Relaxed point defects in Be2Ge2AsP3 (C2)

Each is one defect in a periodic cell, named by the atoms that it adds and removes. Nearby atoms may have rearranged, and its site needn't be the most stable one. Unless it was free, the lattice is the bulk crystal's, which may come from another functional.

One interstitial As atom (As7Be12Ge12P18, charge -1), loosely relaxed in r2SCAN:
49
Lattice="3.5368 -7.8521 4.6881 3.5368 7.8521 4.6881 -4.6654 0 9.3873" pbc="T T T"
P 1.104 -3.912 3.723
P 0.994 1.435 3.708
Be -0.579 0.029 4.112
As 3.541 -6.681 4.719
As 3.403 3.736 4.663
As 3.526 -1.352 4.751
Be 1.708 -2.554 5.319
Be 1.601 2.668 5.33
P 0.06 -1.221 5.753
Ge 4.131 -5.132 6.48
Ge 4.134 0.134 6.531
Ge 3.941 5.155 6.56
P 2.397 -3.699 7.011
P 2.333 1.538 7.04
P 2.336 6.747 7.078
Ge 0.626 -5.127 7.508
Ge 0.583 0.116 7.609
Ge 0.556 5.369 7.622
P -1.117 -3.813 8.328
P 4.707 -1.231 8.334
P -1.264 1.406 8.327
Be 3.101 -2.566 8.707
Be -2.917 0.002 8.707
Be 2.988 2.608 8.802
As 1.313 -1.416 9.332
As 1.183 -6.576 9.355
As 1.184 3.825 9.385
P -2.743 -1.981 9.806
Be -0.545 -2.577 10.001
Be 5.28 0 10.008
Be -0.622 2.662 10.033
P 3.594 -3.765 10.43
P 3.637 1.332 10.402
As -1.322 -0.395 10.49
Ge 1.816 -5.069 11.143
Ge 1.787 0.138 11.167
Ge 1.793 5.346 11.163
P 0.012 6.777 11.609
P 0.017 -3.685 11.741
P 0.154 1.71 11.851
Ge -1.714 -5.131 12.333
Ge -1.713 5.346 12.275
Ge -1.672 0.403 12.594
P 2.284 -1.199 13.014
Be 0.65 -2.551 13.472
Be 0.75 2.794 13.57
Be 2.901 0.089 14.617
P 1.267 -3.846 15.125
P 1.274 1.428 15.164

One interstitial As atom (As7Be12Ge12P18, charge -3), loosely relaxed in r2SCAN:
49
Lattice="3.5368 -7.8521 4.6881 3.5368 7.8521 4.6881 -4.6654 0 9.3873" pbc="T T T"
Be -0.728 0.503 3.435
P 1.201 -3.834 3.602
P 1.089 0.677 4.41
As 3.429 3.722 4.622
Be 1.8 -2.537 5.245
Be 1.687 2.484 5.434
P 0.28 -1.044 5.644
P 0.1 3.9 5.738
Ge 4.157 0.004 6.446
Ge 4.178 5.281 6.386
Ge 3.219 -5.719 6.647
P 2.371 6.693 6.868
P 2.148 -3.707 6.986
P 2.497 1.491 7.168
Ge 0.72 0.061 7.636
Ge 0.699 5.271 7.585
Ge 0.38 -5.053 7.674
P 4.656 -1.401 8.223
P -1.094 1.383 8.368
Be 3.018 -2.734 8.71
Be -2.782 0.084 8.816
Be 3.171 2.646 8.829
As 1.137 -6.63 9.337
As 1.257 -1.489 9.399
As 1.44 3.891 9.421
Be 5.232 -0.103 9.815
Be -0.611 -2.604 10.032
Be -0.33 2.693 9.953
P -1.901 4.097 10.322
P -2.231 -1.205 10.477
P 3.67 1.349 10.475
Ge 1.836 -5.208 11.168
Ge 1.883 0.053 11.172
Ge 1.995 5.431 11.294
P 0.09 -3.767 11.723
P 0.138 1.454 11.69
As -2.754 2.59 11.803
P 0.158 6.834 11.755
Ge -1.716 -5.153 12.211
Ge -1.568 5.38 12.217
Ge -1.781 0.19 12.316
P 2.429 -1.295 13.004
P 2.106 3.966 13.171
Be 0.785 -2.637 13.425
Be 0.593 2.535 13.473
As -1.205 -6.728 13.891
As -1.001 -1.498 14.019
Be 2.949 -0.005 14.699
P 1.264 1.309 15.089

One interstitial As atom (As7Be12Ge12P18, charge +2, atomic moments summing to 0.5 μB), loosely relaxed in r2SCAN:
49
Lattice="3.5368 -7.8521 4.6881 3.5368 7.8521 4.6881 -4.6654 0 9.3873" pbc="T T T"
P 1.145 1.302 3.632
Be -0.529 0.002 4.02
As 3.53 3.741 4.686
Be 1.6 -2.676 5.084
Be 1.744 2.559 5.301
P -0.034 -1.263 5.718
P 0.103 3.872 5.844
Ge 4.259 -5.274 6.427
Ge 4.245 0.119 6.45
Ge 4.119 5.272 6.433
P 2.37 -4.034 7.043
As 2.378 -1.83 7.03
P 2.372 1.439 7.033
P 2.368 6.679 7.035
Ge 0.477 -5.278 7.641
Ge 0.5 0.114 7.614
Ge 0.618 5.271 7.638
P 4.634 3.871 8.226
P 4.775 -1.259 8.348
P -1.279 1.366 8.367
Be -2.87 -0.05 8.77
Be 2.992 2.559 8.769
Be 3.134 -2.675 8.989
As 1.208 -6.739 9.407
As 1.135 -1.453 9.428
As 1.207 3.74 9.384
Be -0.647 -2.684 10.011
Be -0.603 2.601 10.013
Be 5.266 0.002 10.051
P -2.26 -1.307 10.432
P 3.591 1.301 10.435
P -2.226 3.961 10.444
Ge 1.765 -5.205 11.18
Ge 1.798 0.047 11.206
Ge 1.761 5.253 11.152
P 0.036 -3.777 11.729
P 0.036 1.46 11.727
P 0.036 6.686 11.729
Ge -1.726 0.048 12.248
Ge -1.692 -5.205 12.278
Ge -1.685 5.254 12.305
P 2.332 -1.306 13.024
P 2.299 3.959 13.011
Be 0.72 -2.683 13.449
Be 0.674 2.602 13.445
As -1.06 -1.452 14.024
As -1.137 -6.74 14.051
Be 2.942 -0.052 14.69
P 1.357 1.371 15.086

One interstitial As atom (As7Be12Ge12P18, charge -2, atomic moments summing to 0.5 μB), loosely relaxed in r2SCAN:
49
Lattice="3.5368 -7.8521 4.6881 3.5368 7.8521 4.6881 -4.6654 0 9.3873" pbc="T T T"
Be -0.803 0.496 3.403
P 1.213 -3.826 3.61
P 0.964 0.609 4.442
As 3.452 3.734 4.661
Be 1.859 -2.578 5.256
Be 1.664 2.459 5.42
P 0.094 3.893 5.728
P 0.385 -1.096 5.753
Ge 4.171 0.026 6.438
Ge 4.187 5.292 6.404
Ge 3.229 -5.752 6.645
P 2.359 6.671 6.862
P 2.187 -3.738 6.997
P 2.506 1.504 7.16
Ge 0.395 -5.049 7.641
Ge 0.68 5.263 7.557
Ge 0.755 0.088 7.709
P 4.664 -1.386 8.21
P -1.094 1.387 8.358
Be 3.033 -2.728 8.706
Be -2.772 0.081 8.809
Be 3.184 2.652 8.822
As 1.098 -6.622 9.336
As 1.28 -1.487 9.43
As 1.422 3.871 9.384
Be 5.235 -0.102 9.813
Be -0.598 -2.579 10.026
Be -0.344 2.667 9.972
P -1.92 4.06 10.349
P -2.232 -1.199 10.473
P 3.672 1.346 10.467
Ge 1.823 -5.204 11.154
Ge 1.893 0.048 11.193
Ge 1.93 5.455 11.177
P 0.085 -3.76 11.718
P 0.141 1.439 11.706
P 0.144 6.848 11.745
As -2.773 2.589 11.872
Ge -1.708 -5.148 12.216
Ge -1.573 5.362 12.236
Ge -1.817 0.192 12.317
P 2.424 -1.312 13.018
P 2.156 4.054 13.087
Be 0.778 -2.648 13.433
Be 0.621 2.597 13.438
As -1.194 -6.737 13.887
As -0.992 -1.466 14.012
Be 2.921 0.006 14.695
P 1.27 1.351 15.077

One interstitial Ge atom (As6Be12Ge13P18, charge +2), loosely relaxed in r2SCAN:
49
Lattice="3.5368 -7.8521 4.6881 3.5368 7.8521 4.6881 -4.6654 0 9.3873" pbc="T T T"
P 1.149 -3.877 3.641
P 1.119 1.369 3.625
Be -0.523 0.042 4.052
As 3.449 3.839 4.747
Be 1.773 -2.624 5.299
Be 1.667 2.604 5.314
P 0.211 -1.169 5.683
Ge 4.114 -5.175 6.466
Ge 4.096 0.095 6.481
Ge 4.14 5.329 6.514
P 2.374 -3.748 7.033
P 2.373 1.527 7.034
P 2.374 6.738 7.033
Ge 0.636 -5.177 7.598
Ge 0.651 0.097 7.587
Ge 0.609 5.33 7.552
P -1.141 -3.853 8.303
P -1.22 1.312 8.253
P 4.542 -1.175 8.381
Be 2.973 -2.625 8.769
Be -2.861 -0.002 8.781
Be 3.079 2.606 8.757
As 1.297 3.839 9.318
As 1.202 -6.671 9.386
As 1.172 -1.454 9.354
Be -0.619 2.527 9.872
Be -0.63 -2.599 10.026
Be 5.271 0.039 10.016
P 3.597 -3.876 10.425
P -2.271 -1.268 10.443
P 3.63 1.367 10.44
Ge 1.79 -5.149 11.144
Ge 1.874 0.018 11.131
Ge 1.969 5.449 11.098
P 0.04 -3.742 11.726
P 0.042 1.337 11.731
Ge 0.046 3.782 11.732
P 0.046 6.739 11.726
Ge -1.707 -5.148 12.312
Ge -1.791 0.017 12.323
Ge -1.881 5.446 12.347
P 2.353 -1.267 13.009
Be 0.712 -2.599 13.427
Be 0.701 2.515 13.586
As -1.12 -6.671 14.068
As -1.089 -1.456 14.099
Be 2.944 -0.003 14.675
P 1.226 -3.854 15.146
P 1.3 1.31 15.206

One interstitial Ge atom (As6Be12Ge13P18, charge +1, atomic moments summing to 0.5 μB), loosely relaxed in r2SCAN:
49
Lattice="3.5368 -7.8521 4.6881 3.5368 7.8521 4.6881 -4.6654 0 9.3873" pbc="T T T"
P 1.136 -3.865 3.642
P 1.117 1.381 3.633
Be -0.517 0.05 4.063
As 3.487 3.82 4.749
Be 1.763 -2.616 5.301
Be 1.684 2.618 5.309
P 0.181 -1.182 5.683
Ge 4.121 -5.16 6.47
Ge 4.104 0.085 6.497
Ge 4.125 5.352 6.511
P 2.374 -3.735 7.034
P 2.374 1.524 7.032
P 2.375 6.781 7.031
Ge 0.633 -5.161 7.597
Ge 0.644 0.09 7.572
Ge 0.624 5.355 7.552
P -1.229 1.305 8.239
P -1.154 -3.875 8.333
P 4.567 -1.184 8.385
Be 2.982 -2.614 8.77
Be -2.873 0 8.776
Be 3.063 2.622 8.758
As 1.17 -1.456 9.341
As 1.262 3.826 9.31
As 1.206 -6.663 9.381
Be -0.639 2.529 9.823
Be -0.632 -2.59 10.022
Be 5.263 0.052 10.006
P 3.611 -3.865 10.422
P -2.273 -1.262 10.436
P 3.632 1.385 10.43
Ge 1.795 -5.134 11.138
Ge 1.883 0.015 11.121
Ge 1.928 5.417 11.121
P 0.041 -3.726 11.724
P 0.042 1.336 11.729
Ge 0.045 3.635 11.729
P 0.047 6.746 11.725
Ge -1.711 -5.132 12.318
Ge -1.798 0.01 12.333
Ge -1.841 5.413 12.328
P 2.351 -1.265 13.018
Be 0.711 -2.593 13.433
Be 0.726 2.524 13.638
As -1.125 -6.662 14.074
As -1.09 -1.461 14.113
Be 2.955 -0.004 14.681
P 1.239 -3.875 15.117
P 1.31 1.303 15.221

P in place of one Be atom (As6Be11Ge12P19, charge +3), relaxed in r2SCAN:
48
Lattice="3.5368 -7.8521 4.6881 3.5368 7.8521 4.6881 -4.6654 0 9.3873" pbc="T T T"
P 1.145 -3.91 3.63
P 1.165 1.383 3.611
P -0.538 0.02 4.084
As 3.518 3.785 4.671
Be 1.763 -2.618 5.242
Be 1.712 2.633 5.361
P 0.09 -1.289 5.799
Ge 4.082 -5.123 6.399
Ge 4.159 0.069 6.481
Ge 4.199 5.252 6.47
P 2.357 -3.704 7.032
P 2.4 1.495 7.033
P 2.369 6.676 6.987
Ge 0.601 -5.123 7.503
Ge 0.638 0.136 7.644
Ge 0.559 5.282 7.643
P -1.198 -3.887 8.323
P 4.67 -1.268 8.334
P -1.209 1.346 8.342
Be 3.013 -2.591 8.772
Be -2.852 -0.005 8.775
Be 3.026 2.62 8.764
As 1.125 -6.593 9.407
As 1.201 -1.441 9.375
As 1.206 3.77 9.38
Be -0.593 -2.621 9.98
Be 5.258 0.06 9.964
Be -0.619 2.611 10.008
P 3.63 -3.856 10.433
P -2.247 -1.284 10.419
P 3.592 1.339 10.423
Ge 1.85 -5.112 11.24
Ge 1.779 0.068 11.168
Ge 1.727 5.271 11.168
P 0.038 -3.749 11.712
P 0.022 1.494 11.731
P 0.024 6.716 11.746
Ge -1.704 -5.177 12.272
Ge -1.674 0 12.27
Ge -1.74 5.305 12.291
P 2.311 -1.272 13.011
Be 0.682 -2.64 13.46
Be 0.68 2.615 13.461
As -1.122 -6.678 14.055
As -1.106 -1.443 14.088
Be 2.897 -0.07 14.698
P 1.279 -3.895 15.143
P 1.302 1.354 15.118

P in place of one Be atom (As6Be11Ge12P19, charge +1), loosely relaxed in r2SCAN:
48
Lattice="3.5368 -7.8521 4.6881 3.5368 7.8521 4.6881 -4.6654 0 9.3873" pbc="T T T"
P 1.319 1.67 3.493
P 1.129 -3.904 3.612
P -0.43 -0.059 4.118
As 3.473 -1.413 4.663
Be 1.695 -2.628 5.269
Be 1.758 2.684 5.337
P -0.037 -1.449 5.874
Ge 4.185 -5.02 6.35
Ge 4.111 0.031 6.487
Ge 4.188 5.308 6.474
P 2.376 -3.704 7.011
P 2.347 1.461 7.009
P 2.325 6.662 7.019
Ge 0.648 -5.164 7.543
Ge 0.592 0.052 7.608
Ge 0.551 5.281 7.629
P 4.657 -1.283 8.348
P -1.214 1.33 8.334
P -1.183 -3.995 8.424
Be 3.005 2.615 8.732
Be 3.007 -2.615 8.779
Be -2.86 -0.002 8.778
As 1.16 -6.678 9.395
As 1.197 -1.446 9.389
As 1.198 3.769 9.387
Be -0.607 -2.625 10.009
Be 5.275 0.048 9.993
Be -0.622 2.634 9.982
P 3.616 -3.888 10.439
P 3.622 1.362 10.401
P -2.242 -1.239 10.451
Ge 1.806 0.107 11.14
Ge 1.832 -5.162 11.2
Ge 1.711 5.17 11.285
P 0.038 -3.766 11.719
P 0.053 1.526 11.721
P 0.025 6.687 11.762
Ge -1.723 -5.191 12.27
Ge -1.704 0.138 12.262
Ge -1.743 5.295 12.292
P 2.306 -1.242 12.976
Be 0.656 -2.549 13.41
Be 0.683 2.561 13.505
As -1.109 -6.65 14.079
As -1.115 3.799 14.091
Be 2.913 -0.093 14.697
P 1.323 -3.767 15.035
P 1.278 1.29 15.141

P in place of one Be atom (As6Be11Ge12P19, charge +2, atomic moments summing to 0.5 μB), loosely relaxed in r2SCAN:
48
Lattice="3.5368 -7.8521 4.6881 3.5368 7.8521 4.6881 -4.6654 0 9.3873" pbc="T T T"
P 1.243 1.539 3.54
P 1.138 -3.906 3.622
P -0.474 -0.015 4.098
As 3.517 -1.431 4.681
As 3.538 3.798 4.689
Be 1.731 -2.625 5.259
Be 1.737 2.659 5.346
P 0.029 -1.385 5.856
Ge 4.141 -5.064 6.369
Ge 4.133 0.048 6.485
Ge 4.186 5.285 6.479
P 2.368 -3.708 7.023
P 2.373 1.479 7.02
P 2.337 6.673 7.002
Ge 0.619 -5.141 7.523
Ge 0.614 0.094 7.625
Ge 0.552 5.28 7.635
P 4.666 -1.278 8.339
P -1.212 1.338 8.338
P -1.198 -3.944 8.374
Be 3.016 2.618 8.746
Be 3.01 -2.603 8.776
Be -2.857 -0.001 8.779
As 1.141 -6.64 9.394
As 1.199 -1.442 9.383
As 1.204 3.772 9.384
Be -0.601 -2.625 9.994
Be 5.265 0.053 9.975
Be -0.617 2.621 9.996
P 3.621 -3.874 10.435
P -2.246 -1.265 10.434
P 3.607 1.352 10.411
Ge 1.838 -5.142 11.217
Ge 1.794 0.089 11.154
Ge 1.722 5.221 11.229
P 0.04 -3.757 11.715
P 0.035 1.504 11.728
P 0.029 6.705 11.754
Ge -1.712 -5.183 12.273
Ge -1.698 0.066 12.267
Ge -1.737 5.301 12.289
P 2.309 -1.254 12.993
Be 0.671 -2.593 13.434
Be 0.678 2.582 13.486
As -1.117 -6.663 14.069
Be 2.905 -0.079 14.698
P 1.31 -3.828 15.084
P 1.289 1.319 15.133

As in place of one Be atom (As7Be11Ge12P18, charge +3), loosely relaxed in r2SCAN:
48
Lattice="3.5368 -7.8521 4.6881 3.5368 7.8521 4.6881 -4.6654 0 9.3873" pbc="T T T"
P 1.138 -3.909 3.632
P 1.24 1.441 3.592
As -0.545 0.02 4.085
Be 1.773 -2.635 5.252
Be 1.724 2.647 5.366
P 0.113 -1.347 5.87
Ge 4.106 -5.114 6.39
Ge 4.147 0.069 6.479
Ge 4.202 5.24 6.458
P 2.341 6.625 6.907
P 2.37 -3.715 7.036
P 2.393 1.493 7.035
Ge 0.594 -5.114 7.505
Ge 0.55 5.268 7.633
Ge 0.638 0.129 7.663
P -1.207 -3.89 8.333
P 4.666 -1.271 8.324
P -1.212 1.345 8.344
Be 3.013 -2.595 8.773
Be -2.853 -0.003 8.776
Be 3.024 2.618 8.764
As 1.049 -6.552 9.434
As 1.206 -1.443 9.388
As 1.211 3.774 9.382
Be 5.257 0.059 9.94
Be -0.597 -2.618 9.986
Be -0.613 2.615 10.004
P 3.616 -3.87 10.43
P -2.25 -1.28 10.419
P 3.601 1.342 10.423
Ge 1.831 -5.107 11.249
Ge 1.794 0.068 11.168
Ge 1.721 5.263 11.186
P 0.028 -3.738 11.723
P 0.041 1.491 11.721
P 0.025 6.721 11.747
Ge -1.711 -5.173 12.276
Ge -1.657 0.01 12.259
Ge -1.737 5.307 12.287
P 2.316 -1.269 13.01
Be 0.68 -2.623 13.46
Be 0.683 2.602 13.458
As -1.135 3.78 14.047
As -1.119 -6.675 14.055
As -1.113 -1.436 14.083
Be 2.877 -0.071 14.706
P 1.292 -3.88 15.128
P 1.289 1.351 15.125

As in place of one Be atom (As7Be11Ge12P18, charge +1), loosely relaxed in r2SCAN:
48
Lattice="3.5368 -7.8521 4.6881 3.5368 7.8521 4.6881 -4.6654 0 9.3873" pbc="T T T"
P 1.449 1.656 3.507
P 1.126 -3.896 3.618
As -0.46 0.026 4.089
As 3.498 -1.425 4.677
Be 1.737 -2.657 5.285
Be 1.765 2.685 5.363
P 0.064 -1.461 5.951
Ge 4.181 -5.076 6.375
Ge 4.097 0.041 6.482
Ge 4.186 5.3 6.464
P 2.285 6.6 6.898
P 2.391 -3.738 7.026
P 2.349 1.466 7.031
Ge 0.608 -5.138 7.538
Ge 0.601 0.066 7.648
Ge 0.541 5.258 7.611
P 4.649 -1.289 8.319
P -1.222 1.335 8.338
P -1.209 -3.944 8.378
Be 3.011 2.617 8.746
Be 3.006 -2.62 8.777
Be -2.86 -0.002 8.776
As 1.004 -6.586 9.431
As 1.21 -1.443 9.41
As 1.203 3.777 9.384
Be 5.263 0.031 9.945
Be -0.608 -2.62 10.003
Be -0.614 2.625 9.99
P 3.593 -3.908 10.435
P -2.242 -1.247 10.443
P 3.634 1.357 10.403
Ge 1.791 -5.151 11.209
Ge 1.836 0.094 11.152
Ge 1.717 5.226 11.239
P 0.023 -3.74 11.735
P 0.09 1.507 11.713
P 0.021 6.709 11.748
Ge -1.727 -5.181 12.276
Ge -1.643 0.096 12.252
Ge -1.736 5.294 12.286
P 2.311 -1.255 12.988
Be 0.663 -2.564 13.434
Be 0.687 2.572 13.486
As -1.114 -6.666 14.069
As -1.105 3.796 14.085
Be 2.856 -0.076 14.707
P 1.316 -3.806 15.055
P 1.249 1.307 15.143

As in place of one Be atom (As7Be11Ge12P18, charge +2, atomic moments summing to 0.5 μB), relaxed in r2SCAN:
48
Lattice="3.5368 -7.8521 4.6881 3.5368 7.8521 4.6881 -4.6654 0 9.3873" pbc="T T T"
P 1.135 -3.902 3.626
P 1.349 1.547 3.552
As -0.506 0.021 4.086
As 3.528 -1.432 4.687
Be 1.758 -2.646 5.271
Be 1.748 2.669 5.361
P 0.094 -1.408 5.922
Ge 4.148 -5.095 6.387
Ge 4.118 0.061 6.478
Ge 4.192 5.27 6.463
P 2.308 6.606 6.891
P 2.383 -3.73 7.032
P 2.368 1.484 7.035
Ge 0.598 -5.121 7.521
Ge 0.545 5.259 7.617
Ge 0.621 0.098 7.659
P 4.655 -1.277 8.316
P -1.217 1.342 8.339
P -1.211 -3.913 8.353
Be 3.01 -2.609 8.775
Be -2.856 -0.001 8.776
Be 3.018 2.62 8.757
As 1.017 -6.566 9.428
As 1.209 -1.444 9.401
As 1.207 3.779 9.383
Be 5.258 0.044 9.939
Be -0.602 -2.619 9.995
Be -0.61 2.619 9.996
P 3.602 -3.893 10.431
P -2.247 -1.263 10.43
P 3.616 1.349 10.415
Ge 1.807 -5.131 11.223
Ge 1.816 0.077 11.162
Ge 1.72 5.248 11.212
P 0.025 -3.739 11.73
P 0.066 1.496 11.717
P 0.022 6.717 11.747
Ge -1.717 -5.178 12.277
Ge -1.649 0.049 12.257
Ge -1.737 5.303 12.287
P 2.316 -1.265 13
Be 0.673 -2.597 13.45
Be 0.685 2.588 13.47
As -1.116 -6.67 14.065
As -1.115 3.794 14.065
Be 2.864 -0.072 14.706
P 1.309 -3.846 15.095
P 1.265 1.33 15.135

Be in place of one P atom (As6Be13Ge12P17, charge +1), loosely relaxed in r2SCAN:
48
Lattice="3.5368 -7.8521 4.6881 3.5368 7.8521 4.6881 -4.6654 0 9.3873" pbc="T T T"
Be 1.166 1.37 3.422
P 1.127 -3.906 3.612
Be -0.729 -0.195 4.157
As 3.55 -6.639 4.722
Be 1.729 -2.609 5.26
Be 1.815 2.854 5.603
P 0.09 -1.274 5.736
Ge 4.176 0.037 6.441
Ge 4.17 5.294 6.47
Ge 4.091 -5.105 6.55
P 2.331 -3.675 6.99
P 2.39 1.436 7.021
P 2.395 6.718 7.002
Ge 0.609 -5.127 7.547
Ge 0.6 0.059 7.595
Ge 0.608 5.302 7.593
P -1.214 -3.884 8.319
P 4.682 -1.256 8.315
P -1.199 1.34 8.328
Be 3.006 -2.588 8.727
Be -2.855 0.003 8.801
Be 3.019 2.611 8.772
As 1.257 -6.607 9.34
As 1.204 -1.432 9.383
As 1.197 3.786 9.374
Be -0.594 -2.629 9.986
Be 5.278 0.022 9.976
Be -0.628 2.595 10.018
P 3.573 -3.871 10.401
P 3.606 1.34 10.435
P -2.231 -1.261 10.46
Ge 1.794 -5.169 11.191
Ge 1.781 0.07 11.176
Ge 1.786 5.286 11.161
P 0.041 -3.747 11.72
P 0.009 1.465 11.745
P 0.057 6.733 11.734
Ge -1.725 5.312 12.248
Ge -1.704 -5.175 12.295
Ge -1.776 0.038 12.375
P 2.342 -1.268 13.011
Be 0.686 2.59 13.446
Be 0.712 -2.649 13.461
As -1.118 3.803 14.031
As -1.076 -1.482 14.069
Be 2.957 -0.022 14.671
P 1.287 -3.894 15.12
P 1.31 1.356 15.123

Be in place of one P atom (As6Be13Ge12P17, charge -3), loosely relaxed in r2SCAN:
48
Lattice="3.5368 -7.8521 4.6881 3.5368 7.8521 4.6881 -4.6654 0 9.3873" pbc="T T T"
P 1.145 -3.864 3.6
Be 1.099 1.325 3.719
Be -0.582 -0.013 4.093
As 3.559 -6.625 4.729
As 3.513 3.774 4.698
Be 1.731 -2.591 5.279
Be 1.735 2.585 5.341
P 0.069 -1.232 5.695
P 0.099 3.894 5.716
Ge 4.175 5.347 6.427
Ge 4.116 0.033 6.478
Ge 4.175 -5.271 6.698
P 2.366 -3.743 6.99
P 2.395 1.492 7.067
P 2.387 6.734 7.057
Ge 0.603 5.296 7.548
Ge 0.629 -5.162 7.605
Ge 0.626 0.066 7.568
P 4.679 -1.301 8.335
P -1.188 1.34 8.326
P -1.212 -3.928 8.364
Be 3.02 -2.657 8.75
Be -2.85 -0.01 8.805
Be 3.048 2.625 8.788
As 1.17 -6.699 9.388
As 1.231 -1.442 9.373
As 1.222 3.813 9.377
Be -0.589 -2.63 9.993
Be 5.305 -0.008 9.991
Be -0.587 2.621 10.014
P 3.649 1.343 10.44
P -2.181 -1.255 10.472
Ge 1.813 -5.188 11.152
Ge 1.808 0.088 11.171
Ge 1.828 5.306 11.199
P 0.057 -3.763 11.729
P 0.045 1.464 11.73
P 0.036 6.716 11.743
Ge -1.716 -5.189 12.298
Ge -1.714 5.261 12.268
Ge -1.869 0.201 12.363
P 2.331 -1.264 13.018
Be 0.692 -2.619 13.476
Be 0.668 2.595 13.457
As -1.114 -1.43 14.039
Be 2.902 0.001 14.698
P 1.266 -3.909 15.116
P 1.253 1.327 15.137

Be in place of one As atom (As5Be13Ge12P18, charge +1), loosely relaxed in r2SCAN:
48
Lattice="3.5368 -7.8521 4.6881 3.5368 7.8521 4.6881 -4.6654 0 9.3873" pbc="T T T"
P 1.152 -3.916 3.624
P 1.153 1.362 3.691
Be -0.499 0.021 4.1
Be 1.742 -2.648 5.293
Be 1.729 2.635 5.331
P 0.081 -1.269 5.75
Ge 4.12 0.095 6.444
Ge 4.132 -5.3 6.472
Ge 4.144 5.277 6.472
P 2.403 -3.766 7.019
P 2.416 6.745 7.039
P 2.364 1.499 7.054
Ge 0.633 -5.141 7.608
Ge 0.613 0.061 7.594
Ge 0.597 5.326 7.589
P -1.209 -3.869 8.312
P 4.701 -1.223 8.291
P -1.23 1.389 8.319
Be -2.658 -0.14 8.678
Be 3.027 -2.629 8.76
Be 3.026 2.633 8.766
As 1.205 -6.664 9.378
As 1.203 -1.443 9.376
As 1.204 3.829 9.375
Be -0.624 -2.625 9.991
Be -0.619 2.638 9.994
Be 5.069 -0.145 10.071
P 3.614 -3.867 10.441
P 3.636 1.381 10.437
P -2.297 -1.215 10.463
Ge 1.772 -5.135 11.146
Ge 1.794 0.059 11.161
Ge 1.809 5.322 11.165
P -0.005 -3.767 11.738
P 0.041 1.499 11.701
P -0.002 6.749 11.714
Ge -1.721 -5.31 12.286
Ge -1.715 0.096 12.315
Ge -1.728 5.28 12.286
P 2.324 -1.27 13.004
Be 0.676 2.634 13.429
Be 0.664 -2.647 13.465
Be -1.111 -6.429 14.074
As -1.129 -1.443 14.072
As -1.13 3.797 14.072
Be 2.907 0.02 14.654
P 1.258 -3.909 15.134
P 1.254 1.356 15.065

Be in place of one As atom (As5Be13Ge12P18, charge -2, atomic moments summing to 0.5 μB), relaxed in r2SCAN:
48
Lattice="3.5368 -7.8521 4.6881 3.5368 7.8521 4.6881 -4.6654 0 9.3873" pbc="T T T"
P 1.148 -3.891 3.614
P 1.133 1.387 3.618
Be -0.511 0.023 4.069
Be 3.533 -6.627 4.69
Be 1.716 -2.628 5.302
Be 1.734 2.625 5.298
P 0.063 -1.261 5.748
Ge 4.081 -5.289 6.318
Ge 4.144 0.078 6.466
Ge 4.143 5.318 6.49
P 2.393 -3.754 7.026
P 2.371 1.487 7.034
P 2.376 6.756 6.997
Ge 0.634 -5.15 7.569
Ge 0.579 0.089 7.601
Ge 0.64 5.309 7.596
P -1.203 -3.889 8.309
P 4.653 -1.273 8.312
P -1.281 1.339 8.35
Be 3.009 -2.627 8.757
Be -2.922 -0.03 8.816
Be 3.036 2.625 8.767
As 1.203 -6.656 9.376
As 1.205 -1.431 9.378
As 1.204 3.772 9.38
Be 5.328 -0.035 9.941
Be -0.602 -2.626 10.002
Be -0.628 2.625 9.99
P 3.609 -3.89 10.446
P -2.247 -1.269 10.442
P 3.691 1.339 10.403
Ge 1.774 -5.151 11.185
Ge 1.831 0.092 11.153
Ge 1.769 5.313 11.161
P 0.013 -3.756 11.73
P 0.036 1.487 11.721
P 0.03 6.758 11.758
Ge -1.737 0.079 12.291
Ge -1.733 5.317 12.265
Ge -1.671 -5.296 12.439
P 2.347 -1.261 13.004
Be 0.691 -2.626 13.453
Be 0.674 2.623 13.461
As -1.129 -1.434 14.071
As -1.128 3.829 14.071
Be 2.919 0.022 14.685
P 1.263 -3.888 15.137
P 1.275 1.383 15.137

Be in place of one Ge atom (As6Be13Ge11P18, charge -2), relaxed in r2SCAN:
48
Lattice="3.5368 -7.8521 4.6881 3.5368 7.8521 4.6881 -4.6654 0 9.3873" pbc="T T T"
P 1.08 1.425 3.524
P 1.142 -3.893 3.632
Be -0.487 0.033 4.076
As 3.528 3.805 4.676
As 3.592 -6.571 4.831
Be 1.741 -2.644 5.345
Be 1.713 2.578 5.256
P 0.079 -1.271 5.74
Be 4.14 -5.145 6.499
Ge 4.135 0.054 6.477
Ge 4.138 5.299 6.473
P 2.48 -3.823 6.994
P 2.373 1.486 7.026
P 2.377 6.726 7.031
Ge 0.677 -5.122 7.573
Ge 0.608 0.07 7.589
Ge 0.619 5.302 7.585
P -1.19 -3.895 8.316
P 4.679 -1.278 8.322
P -1.211 1.342 8.331
Be 3.009 -2.64 8.72
Be -2.908 0.02 8.797
Be 3.019 2.618 8.773
As 1.202 -6.665 9.37
As 1.214 -1.438 9.379
As 1.199 3.798 9.385
Be -0.608 -2.618 9.997
Be 5.319 0.026 9.961
Be -0.65 2.653 10.008
P 3.612 -3.896 10.428
P 3.627 1.347 10.444
P -2.254 -1.262 10.453
Ge 1.793 -5.168 11.17
Ge 1.799 0.079 11.171
Ge 1.796 5.314 11.173
P 0.028 -3.755 11.736
P 0.026 1.486 11.73
P 0.027 6.719 11.744
Ge -1.745 5.262 12.22
Ge -1.783 0.113 12.313
Ge -1.698 -5.217 12.355
P 2.332 -1.279 13.01
Be 0.694 -2.65 13.501
Be 0.683 2.62 13.466
As -1.13 -1.433 14.063
Be 2.933 0 14.686
P 1.28 1.35 15.147
P 1.166 -3.965 15.16
